Relaxed structures from a DFT study of an O vacancy holding one H in amorphous In-Ga-Zn oxide (In:Ga:Zn = 1:3:2)

They can include metastable forms and reference structures, such as a clean host or a free molecule. Learned potentials proposed many of the starting structures, and made any amorphous part.

A periodic cell (Ga36HIn12O95Zn24, charge -1), relaxed in HSE06:
168
Lattice="12.8171 0 0 0 12.8171 0 0 0 12.8171" pbc="T T T"
Ga 3.27 10.23 0.097
O 2.866 12.008 0.285
O 12.466 10.751 0.41
O 4.898 9.428 0.525
Ga 0.025 5.11 0.555
Ga 2.91 5.066 0.712
O 11.608 6.442 0.661
O 6.342 7.05 0.814
Ga 9.705 0.604 0.925
O 12.542 3.276 0.88
Zn 4.467 7.566 0.958
O 5.962 12.237 0.985
In 0.325 8.918 1.165
Ga 4.345 2.695 1.261
Ga 9.373 9.007 1.253
Zn 6.234 10.341 1.543
O 2.37 9.531 1.565
Ga 12.479 12.155 1.632
O 8.275 1.343 1.692
Zn 7.735 3.375 1.691
O 1.42 5.46 1.659
O 4.297 4.488 1.753
O 9.027 7.252 1.753
Zn 2.643 0.077 1.966
O 11.059 9.051 2.015
O 8.11 10.068 2.046
Ga 6.608 0.729 2.072
O 6.041 2.509 2.33
O 10.784 12.679 2.252
O 0.739 0.624 2.437
Ga 7.314 6.972 2.367
O 3.532 1.634 2.488
Ga 0.159 2.373 2.451
O 3.827 6.931 2.631
In 11.022 6.9 2.625
O 0.476 7.755 2.845
O 8.897 4.292 2.958
O 11.786 5.044 3.085
O 6.559 5.431 3.103
O 4.98 10.49 3.096
Ga 3.184 10.166 3.169
O 12.778 10.956 3.188
O 11.286 2.263 3.28
Ga 2.232 7.443 3.4
O 1.304 3.212 3.53
Ga 4.645 5.388 3.453
Ga 10.528 3.887 3.625
Zn 0.835 5.059 3.561
O 2.602 11.85 3.628
O 6.088 0.397 3.793
O 7.214 8.151 3.803
Ga 8.154 9.728 3.907
Ga 10.916 0.583 3.989
In 11.433 9.617 4.077
Ga 5.748 2.206 4.356
Ga 7.712 4.677 4.368
O 10.571 7.73 4.415
O 2.606 8.959 4.375
Ga 0.912 11.924 4.45
In 2.757 2.12 4.463
O 4.437 3.626 4.523
O 2.215 5.971 4.513
Ga 5.541 11.581 4.458
O 9.655 10.477 4.693
O 7.175 10.92 4.879
O 7.333 2.974 4.994
O 12.351 0.2 5.086
O 9.476 0.654 5.088
O 4.923 6.199 5.149
O 10.19 4.035 5.425
Zn 6.493 7.318 5.414
O 7.806 5.843 5.722
H 0.361 2.896 5.792
O 12.435 9.285 5.917
O 4.993 1.375 5.96
O 12.771 5.898 5.97
Zn 11.576 7.41 6.001
Zn 1.638 9.352 6.007
O 4.624 11.289 5.994
O 1.49 11.325 6.128
In 8.631 11.845 6.09
In 9.055 2.382 6.215
Ga 1.73 6.106 6.281
In 3.179 12.748 6.307
In 12.028 4.043 6.508
In 4.608 4.774 6.532
Zn 12.612 1.091 6.832
O 2.554 4.57 6.986
O 2.18 7.731 7.025
O 6.431 8.393 7.004
Zn 9.061 5.636 7.107
Zn 5.638 10.137 7.173
O 7.803 1.036 7.32
Ga 6.042 1.784 7.349
O 11.078 2.217 7.324
Zn 12.162 10.546 7.391
O 10.496 6.855 7.493
O 5.867 3.612 7.619
O 7.424 10.968 7.627
O 10.207 11.274 7.709
O 1.431 1.664 7.89
O 9.007 3.686 7.894
O 4.612 6.34 8.24
Ga 1.689 3.477 8.259
O 12.537 12.439 8.325
O 0.045 4.29 8.443
Ga 3.352 7.784 8.435
O 3.12 12.317 8.42
In 6.468 7.256 8.646
O 4.079 9.502 8.573
Ga 8.795 10.358 8.615
O 7.941 5.864 8.839
O 12.276 9.127 8.786
Ga 10.301 2.774 8.916
Zn 7.221 4.047 8.907
Ga 10.917 7.925 8.906
Ga 1.424 0.113 9.032
O 5.732 1.166 9.032
O 9.215 8.746 9.306
Ga 10.841 12.291 9.257
In 7.791 0.75 9.502
O 9.999 1.084 9.593
Zn 4.066 0.731 9.72
O 2.777 3.732 9.736
O 2.603 6.872 9.847
Ga 3.4 10.782 9.805
Zn 3.948 5.326 9.942
Zn 9.477 5.677 10.005
O 8.816 11.641 9.956
Zn 12.368 4.824 10.237
O 11.211 6.667 10.231
O 1.578 11.304 10.228
O 7.72 2.738 10.271
O 10.424 3.965 10.344
Zn 0.267 9.823 10.4
O 2.276 1.071 10.582
O 6.353 7.707 10.635
O 11.529 11.176 10.565
O 5.606 4.784 10.799
O 4.595 11.952 10.803
O 0.175 2.852 10.961
Zn 8.286 8.483 11.058
Ga 2.019 2.862 11.178
O 3.461 9.529 11.22
Zn 5.436 9.189 11.442
O 7.158 0.247 11.487
Zn 6.199 3.049 11.508
Ga 1.782 7.059 11.461
O 8.787 6.637 11.579
Zn 9.079 3.146 11.659
O 0.746 5.481 11.675
Ga 8.083 11.518 11.665
O 7.252 9.954 11.847
O 0.725 8.517 11.9
Zn 1.466 12.521 11.864
In 6.862 5.943 11.99
Zn 10.664 7.164 12.037
Ga 5.423 0.052 12.157
Ga 10.939 10.766 12.199
Ga 12.081 2.082 12.318
O 10.015 9.12 12.31
O 5.075 1.848 12.523
O 3.252 6.58 12.535
O 10.269 1.935 12.598
O 12.701 0.417 12.732
O 7.627 4.016 12.7
O 2.811 3.358 12.752
O 9.54 11.841 12.77

A periodic cell (Ga36HIn12O95Zn24, charge +1), relaxed in r2SCAN:
168
Lattice="12.8171 0 0 0 12.8171 0 0 0 12.8171" pbc="T T T"
Ga 3.275 10.207 0.146
O 2.924 12.017 0.313
O 12.514 10.732 0.412
O 4.915 9.423 0.566
Ga 2.886 5.038 0.71
Ga 0.015 5.135 0.686
O 11.722 6.606 0.669
O 6.335 7.059 0.762
Ga 9.735 0.595 0.926
O 12.615 3.262 0.922
Zn 4.461 7.542 0.904
O 5.991 12.204 0.953
In 0.28 8.834 1.133
Ga 4.335 2.687 1.243
Ga 9.346 9.053 1.204
O 2.335 9.53 1.593
Zn 6.242 10.327 1.583
Ga 12.508 12.143 1.641
O 8.294 1.357 1.664
Zn 7.737 3.376 1.692
O 4.3 4.489 1.736
O 8.994 7.281 1.685
O 1.454 5.431 1.758
Zn 2.658 0.083 2.006
Ga 6.637 0.702 2.034
O 11.02 9.077 2.006
O 8.121 10.124 2.048
O 6.029 2.482 2.298
Ga 7.285 7.001 2.33
O 10.794 12.646 2.255
O 0.749 0.624 2.502
O 3.452 1.706 2.518
Ga 0.154 2.378 2.533
In 10.924 6.915 2.609
O 3.834 6.976 2.592
O 8.892 4.348 2.926
O 11.76 5.047 2.938
O 0.432 7.776 2.903
O 6.527 5.463 3.071
O 4.965 10.513 3.095
O 11.213 2.261 3.222
Ga 3.169 10.173 3.193
O 12.791 10.974 3.203
Ga 2.22 7.449 3.345
Ga 4.606 5.435 3.434
Ga 10.524 3.907 3.601
Zn 0.741 5.083 3.682
O 2.626 11.882 3.714
O 6.152 0.382 3.776
O 7.218 8.18 3.772
O 1.054 3.184 3.88
Ga 8.193 9.743 3.909
Ga 10.894 0.59 3.97
In 11.437 9.614 4.043
Ga 5.753 2.214 4.288
Ga 7.691 4.731 4.325
O 2.281 5.952 4.443
O 10.49 7.727 4.427
O 2.615 8.939 4.383
In 2.785 2.23 4.5
O 4.457 3.676 4.506
Ga 5.578 11.576 4.45
Ga 0.88 11.972 4.455
O 9.684 10.529 4.692
O 7.32 3.011 4.933
O 7.179 10.87 4.942
O 12.342 0.283 5.103
O 9.516 0.694 5.142
O 4.89 6.287 5.127
O 10.173 4.089 5.396
Zn 6.451 7.398 5.374
O 7.715 5.87 5.717
O 0.01 5.81 5.773
O 4.951 1.387 5.874
Zn 11.63 7.38 5.898
O 12.433 9.201 5.885
Zn 1.632 9.341 5.983
O 4.657 11.254 5.992
O 1.393 11.297 6.143
In 8.623 11.879 6.106
In 8.993 2.448 6.166
Ga 1.793 6.126 6.195
In 3.178 12.647 6.217
In 4.693 4.835 6.511
Zn 12.414 1.047 6.873
In 11.631 4.549 6.891
O 2.6 4.609 6.933
H 1.976 1.836 6.994
O 2.148 7.728 7.018
O 6.522 8.436 6.995
Zn 8.89 5.663 7.135
O 7.77 1.032 7.243
Zn 5.701 10.157 7.173
Ga 6 1.78 7.285
Zn 12.133 10.465 7.337
O 11.269 2.491 7.372
O 10.654 6.54 7.45
O 5.895 3.605 7.593
O 1.343 1.975 7.73
O 7.44 11.033 7.717
O 10.26 11.222 7.688
O 9.006 3.694 7.88
O 4.632 6.351 8.23
Ga 1.703 3.781 8.321
O 3.032 12.405 8.334
Ga 3.337 7.764 8.423
O 12.532 12.534 8.355
O 0.114 4.626 8.526
In 6.476 7.297 8.644
O 4.078 9.486 8.566
Ga 8.837 10.283 8.59
O 12.265 9.061 8.742
Ga 10.246 2.747 8.931
O 7.928 5.849 8.866
Ga 10.96 7.795 8.857
O 5.695 1.135 8.962
Zn 7.112 4.05 9.012
Ga 1.388 12.772 9.101
O 9.234 8.612 9.182
Ga 10.812 12.217 9.288
In 7.745 0.659 9.422
O 9.947 1.025 9.441
Zn 4.034 0.714 9.662
O 2.811 3.754 9.772
O 2.598 6.821 9.827
Ga 3.433 10.679 9.868
Zn 4.003 5.354 9.989
Zn 9.454 5.615 10.048
O 8.932 11.542 9.968
O 7.735 2.662 10.248
O 11.211 6.61 10.237
O 1.612 11.212 10.238
O 10.419 3.926 10.358
Zn 12.346 4.801 10.377
Zn 0.266 9.731 10.379
O 2.213 1.038 10.521
O 11.632 11.165 10.563
O 5.69 4.712 10.701
O 6.367 7.662 10.651
O 4.551 11.942 10.752
O 0.167 2.847 10.941
Zn 8.327 8.441 11.019
Ga 2.013 2.84 11.177
O 3.489 9.454 11.28
O 7.13 0.158 11.403
Zn 6.217 2.966 11.508
Ga 1.782 7.013 11.452
Zn 5.479 9.124 11.514
O 8.821 6.617 11.595
Zn 9.068 3.074 11.664
Ga 8.116 11.474 11.658
O 0.761 5.44 11.774
O 7.3 9.894 11.833
O 0.729 8.481 11.861
Zn 1.496 12.481 11.901
In 6.883 5.901 11.982
Zn 10.691 7.179 12.033
Ga 5.402 12.814 12.133
Ga 10.99 10.767 12.193
O 10.04 9.127 12.265
Ga 12.129 2.083 12.356
O 5.066 1.799 12.511
O 3.274 6.523 12.494
O 10.309 1.912 12.578
O 7.621 3.967 12.684
O 12.752 0.409 12.761
O 2.814 3.313 12.755
O 9.575 11.837 12.753

A periodic cell (Ga36HIn12O95Zn24, charge +1), relaxed in HSE06:
168
Lattice="12.8171 0 0 0 12.8171 0 0 0 12.8171" pbc="T T T"
Ga 3.31 10.22 0.164
O 2.923 12.015 0.314
O 12.493 10.748 0.42
O 4.934 9.414 0.577
Ga 2.888 5.029 0.713
Ga 0.02 5.104 0.672
O 11.64 6.479 0.66
O 6.341 7.042 0.766
Ga 9.722 0.593 0.92
O 12.603 3.244 0.941
Zn 4.469 7.532 0.921
O 5.992 12.215 0.941
In 0.315 8.893 1.145
Ga 4.34 2.686 1.239
Ga 9.361 9.037 1.212
O 8.281 1.349 1.648
O 2.356 9.55 1.597
Zn 6.246 10.347 1.59
Ga 12.488 12.157 1.644
Zn 7.744 3.373 1.691
O 4.302 4.481 1.734
O 9 7.281 1.706
O 1.448 5.379 1.754
Zn 2.642 0.081 2.005
Ga 6.623 0.714 2.026
O 11.043 9.056 1.995
O 8.132 10.11 2.043
O 6.029 2.488 2.301
Ga 7.292 7 2.333
O 10.782 12.669 2.259
O 0.733 0.621 2.504
O 3.447 1.703 2.497
Ga 0.147 2.375 2.551
In 10.953 6.901 2.59
O 3.835 6.951 2.601
O 0.465 7.755 2.836
O 8.897 4.326 2.942
O 11.765 5.051 3.005
O 6.54 5.46 3.07
O 4.963 10.531 3.099
Ga 3.175 10.177 3.204
O 12.76 10.977 3.208
O 11.219 2.268 3.256
Ga 2.229 7.442 3.345
Ga 4.625 5.415 3.428
Ga 10.525 3.911 3.629
Zn 0.765 5.057 3.678
O 2.603 11.872 3.699
O 6.13 0.394 3.76
O 7.204 8.185 3.767
O 1.074 3.16 3.886
Ga 8.178 9.742 3.9
Ga 10.895 0.6 3.982
In 11.419 9.609 4.035
Ga 5.759 2.215 4.3
Ga 7.696 4.725 4.325
O 10.52 7.719 4.396
O 2.611 8.936 4.373
Ga 5.576 11.595 4.449
In 2.796 2.197 4.475
O 4.448 3.656 4.504
O 2.26 5.971 4.461
Ga 0.867 11.965 4.453
O 9.672 10.497 4.701
O 7.322 3.014 4.944
O 7.187 10.907 4.904
O 12.34 0.283 5.107
O 4.907 6.245 5.125
O 9.519 0.689 5.16
O 10.17 4.072 5.422
Zn 6.454 7.383 5.373
O 7.749 5.884 5.689
O 0.007 5.804 5.809
O 4.977 1.381 5.881
Zn 11.624 7.366 5.885
O 12.429 9.196 5.864
Zn 1.632 9.342 5.978
O 4.657 11.266 5.986
O 1.402 11.298 6.128
In 8.63 11.868 6.09
In 8.984 2.443 6.173
Ga 1.781 6.138 6.208
In 3.17 12.65 6.204
In 4.67 4.819 6.51
Zn 12.43 1.067 6.879
In 11.629 4.549 6.904
O 2.6 4.635 6.947
H 1.991 1.873 6.972
O 2.147 7.735 7.029
O 6.472 8.412 7.004
Zn 8.887 5.652 7.129
Zn 5.697 10.153 7.164
O 7.775 1.038 7.26
Ga 6.008 1.784 7.293
Zn 12.096 10.423 7.327
O 11.275 2.506 7.387
O 10.649 6.54 7.45
O 5.886 3.611 7.585
O 1.347 2.015 7.686
O 7.471 10.995 7.663
O 10.278 11.23 7.692
O 8.999 3.685 7.88
O 4.616 6.351 8.237
Ga 1.697 3.792 8.316
O 3.017 12.447 8.306
Ga 3.329 7.768 8.434
O 12.536 12.575 8.379
O 0.11 4.626 8.53
In 6.456 7.278 8.645
O 4.06 9.492 8.584
Ga 8.854 10.295 8.582
O 12.265 9.048 8.742
Ga 10.243 2.751 8.932
O 7.92 5.853 8.851
Ga 10.957 7.79 8.855
O 5.708 1.155 8.973
Zn 7.108 4.051 9.005
Ga 1.391 12.763 9.107
O 9.248 8.629 9.176
Ga 10.824 12.231 9.286
In 7.757 0.695 9.43
O 9.951 1.032 9.445
Zn 4.036 0.703 9.635
O 2.797 3.758 9.768
O 2.604 6.845 9.852
Ga 3.436 10.665 9.898
O 8.922 11.562 9.945
Zn 3.996 5.352 9.986
Zn 9.449 5.622 10.039
O 11.2 6.615 10.235
O 1.622 11.206 10.231
O 7.743 2.677 10.255
O 10.413 3.932 10.351
Zn 12.343 4.806 10.377
Zn 0.261 9.729 10.38
O 2.201 1.042 10.513
O 6.368 7.662 10.639
O 11.615 11.155 10.56
O 5.692 4.73 10.712
O 4.54 11.954 10.753
O 0.166 2.856 10.971
Zn 8.327 8.441 11
Ga 2.009 2.843 11.172
O 3.504 9.461 11.308
O 7.132 0.157 11.389
Zn 6.228 2.989 11.516
Ga 1.779 7.016 11.472
Zn 5.495 9.12 11.524
O 8.806 6.62 11.582
Ga 8.121 11.48 11.636
Zn 9.082 3.09 11.671
O 0.761 5.448 11.774
O 7.308 9.905 11.799
O 0.718 8.48 11.882
Zn 1.51 12.495 11.9
In 6.886 5.907 11.983
Zn 10.678 7.168 12.036
Ga 5.413 0.011 12.121
Ga 10.98 10.762 12.191
O 10.04 9.123 12.275
Ga 12.128 2.075 12.37
O 5.082 1.806 12.513
O 3.258 6.528 12.522
O 10.31 1.905 12.58
O 2.825 3.317 12.74
O 7.631 3.982 12.687
O 9.571 11.839 12.741
O 12.758 0.408 12.763

A periodic cell (Ga36HIn12O95Zn24, charge +1), relaxed in r2SCAN:
168
Lattice="12.8171 0 0 0 12.8171 0 0 0 12.8171" pbc="T T T"
O 12.784 0.435 0.024
Ga 3.222 10.196 0.033
O 2.796 11.978 0.171
O 12.503 10.725 0.405
O 4.873 9.452 0.519
Ga 0.023 5.149 0.693
Ga 2.882 5.06 0.707
O 11.757 6.651 0.694
O 6.347 7.087 0.785
Zn 4.462 7.564 0.904
Ga 9.698 0.576 0.956
O 12.604 3.275 0.957
O 5.923 12.203 0.982
In 0.266 8.805 1.108
Ga 4.341 2.713 1.224
Ga 9.366 9.041 1.223
O 2.342 9.467 1.502
Zn 6.261 10.307 1.515
Zn 2.478 0.255 1.651
O 8.252 1.312 1.716
Zn 7.704 3.348 1.707
O 4.3 4.511 1.734
O 9.029 7.27 1.723
Ga 12.478 12.122 1.652
O 1.455 5.429 1.781
O 11.035 9.105 2.032
O 8.125 10.11 2.045
Ga 6.576 0.69 2.072
O 5.991 2.471 2.331
O 10.776 12.63 2.278
O 3.349 1.718 2.406
Ga 7.308 6.997 2.35
O 0.711 0.626 2.591
Ga 0.092 2.397 2.578
O 3.835 7 2.605
In 10.967 6.949 2.663
O 8.857 4.32 2.94
O 0.427 7.784 2.915
O 11.74 5.052 2.958
Ga 3.27 10.025 3.039
O 6.526 5.464 3.079
O 5.037 10.437 3.109
O 11.155 2.256 3.236
O 0.059 10.985 3.188
O 2.663 11.833 3.338
Ga 4.61 5.442 3.432
Ga 2.202 7.416 3.364
Ga 10.492 3.917 3.613
Zn 0.716 5.091 3.718
H 3.384 12.372 3.694
O 5.987 0.367 3.794
O 7.263 8.172 3.799
O 0.995 3.191 3.929
Ga 8.24 9.739 3.908
Ga 10.832 0.583 3.994
In 11.499 9.662 4.067
Ga 7.67 4.713 4.346
O 2.621 8.96 4.327
Ga 5.728 2.206 4.36
Ga 0.895 12.124 4.374
In 2.742 2.22 4.454
O 4.429 3.646 4.502
O 2.278 5.937 4.47
O 10.565 7.783 4.481
Ga 5.614 11.505 4.49
O 9.724 10.56 4.677
O 7.234 10.877 4.937
O 7.304 2.997 4.974
O 12.28 0.267 5.111
O 9.434 0.697 5.135
O 4.902 6.251 5.135
O 10.158 4.106 5.408
Zn 6.455 7.385 5.387
O 7.731 5.871 5.72
O 0.007 5.831 5.801
O 12.505 9.299 5.925
Zn 1.701 9.437 5.946
O 1.607 11.436 5.945
O 4.965 1.426 6.002
Zn 11.697 7.448 5.966
O 4.635 11.293 5.997
In 8.639 11.866 6.149
In 9.014 2.45 6.206
Ga 1.793 6.094 6.239
In 3.244 0.005 6.353
In 4.652 4.796 6.516
Zn 12.52 1.068 6.869
O 2.567 4.528 6.925
In 11.628 4.541 6.896
O 2.159 7.743 6.981
O 6.493 8.432 7
Zn 8.909 5.684 7.137
Zn 5.633 10.146 7.209
O 7.791 1.055 7.32
O 11.242 2.445 7.33
Ga 6.038 1.82 7.389
Zn 12.096 10.49 7.398
O 10.67 6.557 7.464
O 5.922 3.65 7.622
O 7.389 11.023 7.725
O 10.19 11.204 7.699
O 1.397 1.686 7.792
O 9.05 3.72 7.911
Ga 1.695 3.492 8.234
O 4.609 6.337 8.213
O 12.518 12.402 8.278
Ga 3.324 7.767 8.411
O 3.124 12.338 8.406
O 0.139 4.455 8.498
O 4.07 9.488 8.521
In 6.455 7.28 8.645
Ga 8.774 10.277 8.618
O 12.222 9.051 8.76
Ga 10.294 2.739 8.939
O 7.948 5.876 8.872
Ga 10.923 7.79 8.896
Ga 1.41 0.106 8.978
Zn 7.148 4.08 9.032
O 5.712 1.194 9.069
O 9.203 8.616 9.219
Ga 10.822 12.212 9.268
In 7.778 0.681 9.483
O 9.988 1.026 9.483
O 2.793 3.691 9.715
Zn 4.047 0.738 9.752
O 2.587 6.81 9.809
Ga 3.409 10.755 9.776
Zn 3.963 5.291 9.911
O 8.907 11.549 9.983
Zn 9.46 5.587 10.069
O 1.57 11.247 10.144
O 7.761 2.69 10.27
Zn 12.393 4.768 10.344
O 11.211 6.586 10.253
O 10.444 3.909 10.383
Zn 0.274 9.753 10.35
O 2.227 1.037 10.543
O 11.623 11.187 10.579
O 5.671 4.726 10.697
O 6.358 7.675 10.652
O 4.605 11.919 10.767
O 0.166 2.826 10.984
Zn 8.301 8.426 11.049
Ga 2.021 2.834 11.167
O 3.471 9.476 11.172
Ga 1.781 7.02 11.433
O 7.179 0.186 11.474
Zn 6.208 2.978 11.49
Zn 5.448 9.167 11.452
O 8.808 6.595 11.614
Zn 9.075 3.087 11.695
Ga 8.12 11.464 11.678
O 0.757 5.446 11.777
O 0.738 8.498 11.837
Zn 1.347 12.42 11.761
O 7.28 9.899 11.867
In 6.853 5.905 11.999
Ga 5.432 0.005 12.134
Zn 10.676 7.141 12.054
Ga 10.975 10.744 12.191
O 10.033 9.105 12.276
Ga 12.114 2.089 12.397
O 5.069 1.806 12.504
O 3.255 6.559 12.512
O 10.294 1.907 12.631
O 2.832 3.351 12.729
O 7.6 3.966 12.705
O 9.576 11.819 12.776

A periodic cell (Ga36HIn12O95Zn24, charge +1), relaxed in HSE06:
168
Lattice="12.8171 0 0 0 12.8171 0 0 0 12.8171" pbc="T T T"
O 12.79 0.432 0.025
Ga 3.253 10.213 0.04
O 2.802 11.982 0.179
O 12.479 10.737 0.416
O 4.888 9.442 0.519
Ga 0.028 5.123 0.679
Ga 2.885 5.052 0.713
O 11.701 6.556 0.687
O 6.352 7.065 0.789
Ga 9.687 0.575 0.949
Zn 4.47 7.556 0.915
O 12.592 3.26 0.973
O 5.935 12.217 0.969
In 0.294 8.852 1.113
Ga 4.346 2.71 1.228
Ga 9.379 9.021 1.229
O 2.36 9.493 1.5
Zn 6.258 10.326 1.517
Zn 2.469 0.248 1.666
O 8.245 1.307 1.707
Zn 7.712 3.348 1.705
O 4.3 4.501 1.738
O 9.035 7.265 1.744
Ga 12.46 12.133 1.656
O 1.45 5.382 1.776
O 11.052 9.082 2.024
O 8.129 10.088 2.032
Ga 6.568 0.703 2.068
O 5.994 2.478 2.332
O 10.766 12.653 2.281
O 3.354 1.712 2.399
Ga 7.314 6.993 2.352
O 0.699 0.621 2.589
Ga 0.091 2.392 2.592
In 10.995 6.934 2.642
O 3.838 6.977 2.612
O 0.46 7.767 2.853
O 8.863 4.299 2.955
O 11.746 5.051 3.012
Ga 3.268 10.033 3.046
O 6.538 5.458 3.079
O 5.025 10.462 3.105
O 0.023 10.988 3.196
O 11.166 2.264 3.266
O 2.638 11.827 3.348
Ga 4.629 5.425 3.426
Ga 2.213 7.411 3.364
Ga 10.495 3.92 3.638
Zn 0.742 5.064 3.709
H 3.339 12.373 3.723
O 5.968 0.382 3.782
O 7.244 8.175 3.791
O 1.021 3.166 3.93
Ga 8.219 9.737 3.89
Ga 10.836 0.594 4.003
In 11.483 9.649 4.063
Ga 7.675 4.704 4.346
O 2.617 8.957 4.317
In 2.755 2.191 4.439
Ga 5.732 2.203 4.373
Ga 0.876 12.106 4.385
O 4.421 3.622 4.505
O 2.258 5.954 4.487
O 10.602 7.765 4.452
Ga 5.61 11.525 4.482
O 9.71 10.517 4.68
O 7.245 10.923 4.881
O 7.305 2.996 4.984
O 12.283 0.271 5.115
O 4.917 6.208 5.132
O 9.449 0.688 5.161
O 10.158 4.085 5.43
Zn 6.458 7.367 5.385
O 7.764 5.881 5.692
O 0.004 5.822 5.835
O 12.496 9.299 5.912
Zn 1.695 9.426 5.94
O 1.611 11.428 5.941
O 4.98 1.413 6.011
Zn 11.694 7.436 5.961
O 4.641 11.292 5.987
In 8.655 11.84 6.125
In 9.006 2.443 6.216
Ga 1.781 6.097 6.252
In 3.25 12.81 6.343
In 4.629 4.781 6.516
Zn 12.518 1.079 6.877
O 2.563 4.538 6.937
In 11.622 4.542 6.908
O 2.157 7.741 6.992
O 6.451 8.402 7.007
Zn 8.906 5.68 7.132
Zn 5.628 10.132 7.202
O 7.791 1.07 7.34
O 11.246 2.459 7.345
Ga 6.041 1.826 7.394
Zn 12.09 10.479 7.4
O 10.666 6.56 7.468
O 5.911 3.656 7.612
O 7.421 10.98 7.661
O 10.204 11.214 7.698
O 1.394 1.701 7.795
O 9.048 3.716 7.909
Ga 1.689 3.499 8.237
O 4.592 6.337 8.219
O 12.522 12.416 8.291
Ga 3.318 7.773 8.421
O 3.118 12.353 8.393
O 0.133 4.453 8.499
O 4.055 9.496 8.531
In 6.434 7.26 8.646
Ga 8.791 10.29 8.606
O 12.233 9.046 8.76
Ga 10.288 2.745 8.941
O 7.938 5.879 8.858
Ga 10.927 7.796 8.893
Ga 1.412 0.122 8.972
Zn 7.141 4.081 9.024
O 5.72 1.219 9.079
O 9.221 8.635 9.213
Ga 10.826 12.223 9.265
In 7.787 0.717 9.489
O 9.994 1.034 9.486
Zn 4.048 0.739 9.733
O 2.781 3.701 9.718
O 2.595 6.836 9.834
Ga 3.405 10.765 9.783
Zn 3.957 5.296 9.915
O 8.887 11.573 9.954
Zn 9.457 5.599 10.055
O 1.573 11.258 10.141
O 11.202 6.595 10.248
O 7.771 2.708 10.274
Zn 12.39 4.772 10.342
O 10.44 3.918 10.375
Zn 0.274 9.762 10.353
O 2.219 1.05 10.531
O 6.357 7.675 10.639
O 11.597 11.173 10.574
O 5.675 4.744 10.707
O 4.594 11.942 10.77
O 0.166 2.834 11.011
Zn 8.3 8.428 11.028
Ga 2.017 2.842 11.168
O 3.483 9.501 11.181
Zn 5.456 9.171 11.445
O 7.181 0.192 11.46
Zn 6.221 3 11.498
Ga 1.778 7.022 11.451
O 8.796 6.599 11.6
Zn 9.09 3.103 11.701
Ga 8.121 11.474 11.653
O 0.757 5.451 11.774
O 7.284 9.912 11.822
Zn 1.374 12.439 11.76
O 0.731 8.498 11.856
In 6.86 5.912 11.997
Ga 5.443 0.023 12.125
Zn 10.667 7.134 12.053
Ga 10.964 10.74 12.192
O 10.031 9.102 12.286
Ga 12.115 2.08 12.411
O 5.084 1.818 12.509
O 3.24 6.561 12.536
O 10.296 1.901 12.632
O 2.84 3.353 12.721
O 7.613 3.981 12.707
O 9.568 11.823 12.763
